Relaxed structures: amorphous In50Hf27Si17Ge6 oxide

A learned potential made each cell by melting and quenching, and DFT then relaxed it at 0 K.

A cell of the glass, with its volume free (Ge2Hf10In18O63Si6), relaxed in r2SCAN+rVV10:
99
Lattice="10.8868 0 0 0 10.8868 0 0 0 10.8868" pbc="T T T"
In 5.236 0.863 0
In 1.118 0.595 0.099
O 10.314 5.217 0.141
In 8.826 1.215 0.178
O 9.051 9.959 0.154
O 10.64 2.505 0.29
O 1.803 4.302 0.264
O 3.341 7.157 0.26
Si 8.832 5.756 0.523
O 6.109 7.367 0.488
Hf 7.211 9.067 0.462
In 6.368 3.829 0.879
O 8.791 7.296 0.985
O 6.928 0.211 1.12
In 10.561 8.676 1.065
O 3.826 10.61 1.506
O 4.764 2.245 1.56
O 8.225 4.689 1.65
Hf 4.66 6.423 1.662
O 0.128 10.71 1.752
O 1.983 1.914 1.95
O 8.801 1.72 2.349
In 1.986 4.107 2.338
Ge 3.542 1.191 2.412
O 0.502 7.542 2.548
O 5.614 4.772 2.61
O 7.463 9.113 2.587
O 2.997 5.906 2.71
In 10.85 1.533 2.918
Hf 7.399 0.429 3.068
O 5.135 7.774 3.072
O 0.105 3.654 3.186
In 9.099 4.43 3.531
Si 6.348 8.634 3.672
O 6.226 1.793 3.976
O 3.279 3.554 3.95
Si 10.863 7.222 4.02
O 9.445 6.377 4.122
O 5.869 10.146 4.131
O 3.579 0.943 4.162
Hf 5.524 3.711 4.291
O 8.601 10.807 4.595
O 0.898 1.111 4.703
In 3.04 6.034 4.785
O 10.339 8.577 4.827
O 7.539 4.107 4.891
O 1.039 6.439 4.993
O 6.969 7.854 4.951
O 5.071 5.392 5.408
Hf 5.13 0.626 5.466
Hf 2.247 2.505 5.466
In 0.383 10.207 5.71
O 2.344 9.899 5.861
O 4.579 2.567 5.973
In 8.846 7.568 6.029
O 3.655 7.668 6.073
O 0.451 3.19 6.239
Si 8.345 10.857 6.183
O 2.63 4.551 6.306
In 5.617 7.236 6.425
O 7.022 0.893 6.528
O 4.834 9.909 6.664
O 9.779 0.468 6.778
Si 3.392 9.156 6.777
In 8.132 4.616 6.928
O 9.753 5.899 6.938
O 8.211 9.404 6.939
In 0.746 5.096 7.108
O 2.366 1.529 7.304
In 4.517 4.406 7.276
O 7.289 6.602 7.41
O 10.858 9.014 7.536
In 10.686 2.032 7.89
O 8.778 2.89 7.906
O 6.402 3.878 7.861
Hf 7.04 1.992 8.386
O 4.773 6.298 8.382
O 2.982 9.016 8.355
O 1.658 6.315 8.601
O 5.066 1.399 8.699
Ge 3.361 1.883 8.688
O 3.449 3.619 8.892
Hf 1.146 8.21 8.895
Hf 9.249 9.64 8.871
O 0.442 3.77 8.951
O 8.021 0.409 9.132
O 10.673 0.462 9.344
O 7.606 8.349 9.437
Hf 6.497 6.624 9.476
In 3.141 5.482 9.866
O 10.318 8.149 9.856
O 2.961 1.018 10.144
O 7.843 5.367 10.15
O 5.463 9.74 10.358
O 7.027 2.388 10.486
Si 0.302 3.934 10.555
O 1.535 9.326 10.65
In 3.57 9.177 10.755
O 5.046 5.131 10.855

A cell of the glass, with its volume free (Ge2Hf10In18O63Si6), relaxed in r2SCAN+rVV10:
99
Lattice="10.8397 0 0 0 10.8397 0 0 0 10.8397" pbc="T T T"
O 7.922 2.664 0.124
In 1.381 4.874 0.188
O 3.977 8.181 0.187
O 2.661 3.177 0.308
Hf 6.587 4.158 0.309
Hf 4.889 10.301 0.26
O 7.108 10.104 0.396
Hf 1.959 7.795 0.63
In 0.474 10.811 0.812
Hf 9.255 6.849 1.056
Hf 9.531 3.226 1.335
O 8.315 5.086 1.294
O 9.671 9.263 1.414
O 5.271 1.04 1.473
Si 8.061 9.557 1.605
O 9.979 1.314 1.749
In 5.522 7.438 1.651
O 2.161 6.165 1.823
O 7.614 7.984 1.784
O 2.041 0.922 1.955
In 3.778 2.345 1.985
O 5.702 3.964 2.033
O 0.286 4.196 2.073
O 4.995 9.375 2.147
O 1.653 9.088 2.307
O 10.474 6.861 2.616
O 7.875 10.585 2.873
O 8.377 2.857 3.031
O 2.962 3.669 3.291
Hf 0.979 5.529 3.393
In 5.791 10.82 3.447
O 5.982 6.596 3.467
In 10.735 8.734 3.503
In 7.027 4.434 3.614
Hf 2.156 10.745 3.676
O 3.906 0.914 3.824
Hf 9.247 1.111 3.766
O 0.108 10.814 3.891
O 9.009 5.296 4.281
O 2.805 5.768 4.488
Si 3.637 4.373 4.571
O 9.008 8.425 4.565
O 5.24 4.402 4.826
O 6.215 9.045 4.824
Si 6.024 7.43 4.886
O 6.158 1.375 4.967
O 0.37 4.417 4.999
O 0.59 7.15 5.025
O 2.589 9.255 5.041
O 9.826 2.511 5.224
Si 9.457 4.123 5.379
O 8.682 0.348 5.574
O 2.079 0.968 5.661
O 7.291 6.758 5.738
Hf 9.489 6.872 5.731
In 2.708 7.341 5.745
In 4.263 1.704 5.789
O 7.729 3.822 5.786
O 3.146 3.527 5.902
O 4.801 6.997 5.859
In 1.159 2.784 5.979
In 7.926 9.384 6.112
In 7.445 1.819 6.505
In 6.085 5.206 6.722
O 9.628 5.061 6.816
In 2.337 10.073 7.004
O 4.248 0.09 7.219
O 5.548 2.933 7.273
O 9.246 8.063 7.336
O 6.882 10.529 7.503
O 0.425 10.021 7.63
O 2.857 8.042 7.706
O 0.257 2.832 7.786
O 4.349 5.227 8.072
Si 5.445 10.505 8.241
In 10.451 0.948 8.289
O 8.511 2.05 8.285
O 6.212 6.986 8.282
O 2.984 2.491 8.469
Ge 4.427 3.508 8.522
In 9.455 3.959 8.599
Hf 4.138 7.219 9.014
In 10.225 8.691 9.104
O 5.016 9.196 9.086
O 7.613 4.959 9.175
O 5.694 0.72 9.475
Si 7.185 6.524 9.472
O 9.403 10.564 9.648
In 7.718 0.876 9.939
O 0.76 1.353 10.047
Ge 2.431 1.825 10.035
O 2.629 6.311 9.995
O 8.447 7.403 9.985
O 5.138 3.428 10.083
O 3.243 0.327 10.391
O 10.392 4.01 10.407
O 1.002 9.21 10.372
O 6.093 6.271 10.757
O 0.126 6.822 10.806

A cell of the glass, with its volume free (Ge3Hf9In18O63Si6), relaxed in r2SCAN+rVV10:
99
Lattice="10.726 0 0 0 10.726 0 0 0 10.726" pbc="T T T"
O 2.581 8.976 0.016
In 3.604 0.061 0.119
O 2.292 1.802 0.228
Hf 3.708 7.318 0.22
O 9.065 3.359 0.312
O 5.197 9.021 0.44
O 9.774 0.486 0.474
In 9.238 7.052 0.739
Si 6.775 9.299 0.696
In 7.863 1.764 0.92
O 5.297 6.254 1.034
O 6.138 3.122 1.111
O 10.501 8.764 1.378
O 7.889 5.414 1.569
O 6.951 10.641 1.608
O 7.616 8.211 1.662
Si 10.376 10.349 1.716
O 0.401 2.785 2.037
In 9.749 4.345 2.048
O 3.915 0.783 2.101
O 2.768 7.038 2.093
O 2.954 4.032 2.333
O 10.457 6.263 2.304
O 1.049 0.136 2.372
Hf 2.334 2.144 2.351
In 6.601 6.578 2.712
O 7.902 2.193 2.937
In 0.951 7.837 2.982
O 9.423 10.607 3.037
In 5.841 3.185 3.156
Hf 3.392 5.576 3.385
In 7.57 9.69 3.479
O 5.309 5.161 3.576
O 5.987 8.188 3.893
O 9.206 4.05 4.144
O 3.163 9.371 4.13
In 4.348 0.298 4.157
O 4.262 2.428 4.166
O 1.886 1.619 4.287
Hf 0.299 0.367 4.418
Si 8.429 2.588 4.396
O 7.586 6.055 4.688
O 2.013 7.002 4.696
O 0.314 9.102 4.664
O 6.436 0.199 4.842
O 6.991 2.978 5.046
O 9.489 1.652 5.161
O 2.937 4.823 5.177
Si 8.861 5.254 5.232
O 8.182 8.742 5.193
O 10.135 6.19 5.397
Ge 3.05 8.29 5.466
Hf 2.977 2.873 5.78
O 0.943 3.602 5.766
Hf 6.558 7.532 5.756
O 4.384 7.246 5.941
O 3.712 0.835 6.17
Hf 1.208 5.594 6.18
O 0.761 0.431 6.453
In 9.895 8.553 6.487
Ge 6.953 10.623 6.532
O 8.527 4.425 6.628
In 6.451 3.809 6.849
O 2.558 9.145 6.939
In 10.675 2.47 7.099
O 4.411 3.662 7.072
O 6.227 5.937 7.146
O 6.083 9.169 7.065
O 8.606 10.496 7.103
Ge 2.397 0.35 7.236
O 0.804 7.319 7.325
O 6.371 1.383 7.381
O 8.269 7.451 7.381
O 2.189 2.212 7.692
In 4.248 5.796 7.774
O 2.29 5.229 7.892
O 0.025 4.782 7.953
In 8.935 5.714 8.34
O 10.503 9.213 8.745
O 10.065 1.771 8.843
In 6.591 7.846 8.75
Hf 1.624 8.61 8.827
O 2.422 10.544 8.901
Si 6.207 1.788 8.969
O 6.635 3.385 8.988
O 4.572 7.459 9.046
In 9.109 10.653 9.145
Si 1.051 5.472 9.197
In 3.2 3.101 9.385
O 4.718 1.517 9.566
O 7.311 0.959 9.797
O 4.428 4.764 9.788
O 7.482 6.165 9.777
O 2.022 6.752 9.791
O 10.324 6.183 9.897
O 7.656 9.125 10.037
O 1.424 4.141 10.087
In 0.221 2.449 10.609
Hf 6.263 4.773 10.699

A cell of the glass, with its volume free (Ge2Hf10In18O63Si6), relaxed in r2SCAN+rVV10:
99
Lattice="10.8424 0 0 0 10.8424 0 0 0 10.8424" pbc="T T T"
Ge 2.3 2.796 0.029
Hf 4.336 10.626 0.047
O 2.508 4.554 0.096
Hf 1.405 8.632 0.136
O 8.687 1.205 0.217
O 3.773 1.895 0.218
O 8.856 6.824 0.221
O 5.457 8.937 0.687
O 7.625 3.97 0.818
O 8.245 9.24 0.897
O 6.168 0.785 0.963
In 9.519 2.922 1.027
O 10.137 4.866 1.052
O 0.085 10.102 1.132
In 4.519 7.004 1.342
O 1.126 2.647 1.398
In 1.134 5.125 1.769
O 4.896 4.151 1.972
O 3.892 0.162 2.058
In 4.94 2.063 2.073
In 9.087 7.462 2.19
In 6.792 10.017 2.265
O 6.164 6.667 2.435
O 1.751 8.898 2.433
In 6.897 4.724 2.644
Si 0.45 9.901 2.709
O 2.921 5.576 2.874
O 0.249 6.799 2.937
O 9.51 2.237 3.059
O 3.913 8.008 3.248
O 6.822 2.599 3.259
Si 4.061 4.502 3.347
O 1.254 0.265 3.431
O 8.543 5.671 3.4
O 7.641 8.433 3.426
O 10.067 9.285 3.516
In 0.786 2.285 3.589
O 3.48 2.972 3.647
Hf 3.276 10.018 3.641
O 7.94 0.25 3.834
O 0.555 4.313 3.809
Si 8.146 1.863 3.909
O 5.399 9.93 4.027
In 2.107 7.177 4.094
In 5.729 7.598 4.336
O 5.156 5.079 4.389
Hf 10.135 5.774 4.553
O 3.515 0.696 4.944
Hf 8.534 9.288 5.063
O 2.453 8.895 5.387
O 8.319 2.345 5.456
Ge 3.273 2.452 5.459
O 9.404 7.444 5.544
O 1.484 2.288 5.595
In 5.478 0.444 5.692
O 1.019 6.411 5.715
O 3.029 4.216 5.96
O 4.266 7.104 5.988
O 6.959 8.143 5.966
O 4.912 2.404 6.221
O 9.744 4.752 6.242
O 7.343 10.62 6.396
O 10.021 9.759 6.483
In 1.02 4.252 6.582
In 4.844 5.026 6.59
O 6.952 4.96 6.624
Si 3.406 8.35 6.647
O 4.442 9.581 6.986
Hf 8.343 3.574 7.06
In 7.949 6.734 7.205
In 0.239 7.964 7.185
In 9.171 0.503 7.444
O 10.43 2.642 7.439
O 2.373 7.81 7.843
In 6.326 9.475 7.917
O 7.905 1.988 8.192
O 9.681 6.907 8.3
O 4.085 5.33 8.44
O 0.936 5.184 8.483
O 6.685 7.641 8.634
Si 0.109 2.306 8.949
O 8.088 4.838 9.126
O 8.024 10.298 9.083
O 10.492 0.769 9.153
O 5.492 0.148 9.261
O 1.712 2.381 9.255
Hf 2.573 5.99 9.355
O 0.035 9.002 9.59
O 6.115 3.183 9.792
Hf 6.973 1.39 9.915
O 10.223 3.397 9.889
Hf 10.065 5.582 9.88
Si 6.892 4.527 10.27
O 2.64 9.976 10.304
Hf 9.527 10.242 10.441
In 7.068 7.724 10.618
O 6.025 5.843 10.686
O 0.793 6.667 10.676
O 3.133 7.368 10.804

A cell of the glass, with its volume free (Ge2Hf10In18O63Si6), relaxed in r2SCAN+rVV10:
99
Lattice="10.8644 0 0 0 10.8644 0 0 0 10.8644" pbc="T T T"
O 4.433 3.375 0.142
O 1.044 10.855 0.145
O 4.477 10.511 0.212
O 9.232 9.004 0.38
In 8.171 3.135 0.519
In 3.559 1.472 0.562
O 2.757 8.361 0.552
Hf 6.558 0.116 0.875
In 10.199 0.44 1.222
O 1.865 2.375 1.227
O 6.601 4.51 1.445
O 2.778 5.916 1.49
In 4.548 4.867 1.652
O 8.12 0.983 1.833
O 5.395 1.386 1.866
O 6.873 9.319 1.97
O 9.411 6.315 2.115
O 9.052 3.704 2.331
Hf 8.777 8.28 2.25
O 7.065 7.061 2.363
Hf 2.777 7.786 2.522
O 10.055 9.807 2.578
Si 5.796 8.173 2.737
O 4.4 9.18 2.659
O 4.701 6.824 2.848
Hf 7.733 5.165 2.928
O 0.812 4.313 3.01
O 0.892 7.23 3.024
Ge 10.816 5.789 3.131
O 10.833 1.359 3.175
Hf 1.598 2.497 3.194
O 3.977 3.79 3.457
O 1.771 9.621 3.512
In 8.815 2.04 3.635
O 3.259 1.304 3.659
Hf 5.166 2.123 3.704
O 6.964 3.187 3.86
O 6.181 8.48 4.315
O 9.041 8.477 4.321
Hf 10.86 9.889 4.41
In 3.563 10.165 4.416
O 9.744 5.584 4.575
O 6.832 5.596 4.724
O 5.605 0.276 4.886
O 8.83 0.349 4.942
O 3.224 7.877 4.913
O 1.533 2.913 5.279
In 5.234 7 5.324
In 7.376 9.806 5.3
In 3.305 4.214 5.524
O 1.724 5.626 5.471
O 5.302 2.814 5.698
O 8.837 3.109 5.666
O 0.438 8.292 5.712
O 0.378 0.432 5.858
Hf 6.944 4.002 5.914
In 10.812 4.317 5.977
Ge 1.887 7.316 6.038
In 9.365 7.273 6.107
O 3.064 0.16 6.318
O 4.709 5.406 6.484
In 4.846 1.064 6.713
In 9.516 1.357 6.778
O 8.177 8.801 6.918
Hf 1.7 1.551 6.975
O 5.479 8.194 7.052
O 3.26 2.922 7.223
O 7.854 5.315 7.237
O 10.516 5.972 7.233
O 0.041 2.841 7.509
O 7.675 1.053 7.654
O 2.363 7.383 7.692
O 6.12 3.765 8.221
In 4.298 6.869 8.223
O 0.696 0.677 8.525
In 6.921 8.331 8.613
O 5.256 1.226 8.656
Si 7.091 5.013 8.656
Si 6.821 0.875 9.003
Hf 4.188 3.438 9.022
In 9.983 5.509 9.132
O 6.253 6.291 9.128
O 10.831 9.221 9.121
O 8.811 7.437 9.183
O 3.447 5.27 9.295
O 2.641 9.817 9.256
O 2.765 2.005 9.467
Si 1.111 10.305 9.491
O 8.241 4.511 9.727
O 4.808 8.304 9.737
O 6.968 10.237 9.684
O 0.673 4.496 9.986
Si 9.954 8.224 10.03
In 0.824 2.467 10.087
O 7.006 1.723 10.376
Si 3.682 9.242 10.383
In 1.933 6.069 10.513
O 0.075 7.004 10.479
O 9.824 1.988 10.745

A cell of the glass, with its volume free (Ge2Hf9In18O63Si7), relaxed in r2SCAN+rVV10:
99
Lattice="10.8469 0 0 0 10.8469 0 0 0 10.8469" pbc="T T T"
In 3.632 2.905 0.519
O 10.796 9.403 0.468
O 7.295 3.039 0.81
Ge 8.066 4.586 0.786
Si 3.529 10.568 0.878
O 2.625 1.065 0.98
O 1.945 7.135 0.972
O 8.123 8.354 1.041
Hf 6.66 1.198 1.075
Hf 6.201 8.808 1.08
O 4.565 7.515 1.246
O 8.507 0.418 1.308
O 6.842 5.743 1.254
O 1.734 3.748 1.375
In 0.544 5.667 1.543
O 5.02 10.616 1.589
Hf 0.637 2.026 1.776
Si 3.099 7.825 1.824
O 2.706 9.452 1.791
O 9.385 4.921 1.908
In 0.306 9.199 2.428
O 4.535 2.711 2.482
O 9.755 2.445 2.726
O 0.333 0.347 2.862
O 10.693 7.238 2.916
In 8.499 7.707 2.988
O 6.96 1.032 3.082
O 6.43 8.522 3.073
In 2.922 3.896 3.245
Hf 8.981 0.624 3.385
O 3.202 7.551 3.427
O 1.463 5.345 3.505
O 1.746 2.286 3.646
O 9.301 9.523 3.66
In 8.837 3.963 3.774
O 6.802 3.503 4.134
In 2.24 0.385 4.203
O 8.194 6.099 4.233
O 1.407 9.188 4.34
Hf 5.555 1.76 4.374
In 4.84 8.766 4.364
O 4.266 10.77 4.386
Hf 1.421 7.028 4.537
O 4.073 4.939 4.642
In 6.17 5.418 4.593
O 9.371 1.329 5.281
O 10.072 4.412 5.369
O 5.557 7.206 5.448
O 6.661 0.907 5.73
O 4.187 2.507 5.711
O 10.644 7.443 5.786
O 1.256 0.742 6.023
Ge 3.582 4.091 6.145
O 2.623 7.011 6.12
In 0.278 9.616 6.053
Hf 9.18 6.078 6.186
In 0.064 2.695 6.298
O 7.259 5.123 6.491
O 1.889 4.012 6.637
O 9.229 9.956 6.693
Hf 8.14 0.963 6.998
O 7.927 7.585 7.004
O 2.137 9.353 7.164
O 8.941 2.745 7.371
In 5.907 6.586 7.423
Si 2.806 7.901 7.446
O 4.239 5.059 7.467
Si 8.445 8.93 7.713
O 4.406 8.18 7.805
In 2.348 0.642 7.872
O 9.799 5.612 8.006
O 7.132 9.899 7.959
O 4.492 0.408 8.094
O 0.63 1.977 8.219
O 6.377 2.237 8.168
In 7.595 3.969 8.269
O 3.453 2.59 8.715
In 2.528 4.696 8.738
O 2.069 7.154 8.713
Si 4.929 1.859 8.787
O 9.2 0.607 9.043
O 9.392 8.607 8.982
Hf 5.37 9.59 9.015
O 6.462 5.457 9.074
O 0.896 10.516 9.129
Si 10.765 1.013 9.328
Si 10.262 5.252 9.505
O 0.734 4.361 9.581
In 0.681 8.265 9.828
O 5.93 7.943 10.01
O 8.903 4.436 10.052
O 3.778 9.898 10.277
O 5.159 1.76 10.428
O 3.724 4.785 10.515
O 10.498 6.485 10.543
In 8.897 9.92 10.611
O 6.672 10.359 10.55
In 5.336 6.006 10.692
O 0.016 1.632 10.81
